Relaxed crystal structures

AgPdTeO6 (P-31c), relaxed in r2SCAN:
{"group": "P-31c", "cell": {"a": 5.173, "c": 9.505}, "sites": [["Ag", "2b", 0, 0, 0], ["Pd", "2c", "1/3", "2/3", 0.25], ["Te", "2d", "2/3", "1/3", 0.25], ["O", "12i", 0.0071, 0.3672, 0.6372]]}

KAsTeO6 (P-31c), relaxed in r2SCAN:
{"group": "P-31c", "cell": {"a": 5.017, "c": 12.092}, "sites": [["K", "2b", 0, 0, 0], ["As", "2c", "1/3", "2/3", 0.25], ["Te", "2d", "2/3", "1/3", 0.25], ["O", "12i", -0.0132, 0.3749, 0.6621]]}

KAsTeO6 (Imma), relaxed in r2SCAN:
{"group": "Imma", "cell": {"a": 7.067, "b": 6.746, "c": 9.756}, "sites": [["K", "4e", 0, 0.25, 0.644], ["As", "4a", 0, 0, 0], ["Te", "4c", 0.25, 0.25, 0.25], ["O", "4e", 0, 0.25, 0.3335], ["O", "4e", 0, 0.25, 0.9375], ["O", "16j", 0.1893, 0.4596, 0.1264]]}

TlAsTeO6 (P-31c), relaxed in r2SCAN:
{"group": "P-31c", "cell": {"a": 5.027, "c": 12.743}, "sites": [["Tl", "2b", 0, 0, 0], ["As", "2c", "1/3", "2/3", 0.25], ["Te", "2d", "2/3", "1/3", 0.25], ["O", "12i", -0.0132, 0.3755, 0.6665]]}

TlVTeO6 (P-31c), relaxed in r2SCAN:
{"group": "P-31c", "cell": {"a": 5.122, "c": 12.246}, "sites": [["Tl", "2b", 0, 0, 0], ["V", "2c", "1/3", "2/3", 0.25], ["Te", "2d", "2/3", "1/3", 0.25], ["O", "12i", -0.0072, 0.3905, 0.662]]}

TlRuTeO6 (P-31c), relaxed in r2SCAN:
{"group": "P-31c", "cell": {"a": 5.202, "c": 12.352}, "sites": [["Tl", "2b", 0, 0, 0], ["Ru", "2c", "1/3", "2/3", 0.25], ["Te", "2d", "2/3", "1/3", 0.25], ["O", "12i", 0.0015, 0.3804, 0.6626]]}

TlCrTeO6 (P-31c), relaxed in r2SCAN:
{"group": "P-31c", "cell": {"a": 5.147, "c": 9.454}, "sites": [["Tl", "2b", 0, 0, 0], ["Cr", "2c", "1/3", "2/3", 0.25], ["Te", "2d", "2/3", "1/3", 0.25], ["O", "12i", 0.0058, 0.3679, 0.6382]]}

AgVTeO6 (P-31c), relaxed in r2SCAN:
{"group": "P-31c", "cell": {"a": 5.098, "c": 10.063}, "sites": [["Ag", "2b", 0, 0, 0], ["V", "2c", "1/3", "2/3", 0.25], ["Te", "2d", "2/3", "1/3", 0.25], ["O", "12i", -0.0066, 0.3795, 0.6445]]}

TlAsTeO6 (Imma), relaxed in r2SCAN:
{"group": "Imma", "cell": {"a": 7.092, "b": 6.778, "c": 9.791}, "sites": [["Tl", "4e", 0, 0.25, 0.6421], ["As", "4a", 0, 0, 0], ["Te", "4c", 0.25, 0.25, 0.25], ["O", "4e", 0, 0.25, 0.3317], ["O", "4e", 0, 0.25, 0.9373], ["O", "16j", 0.1887, 0.4578, 0.126]]}
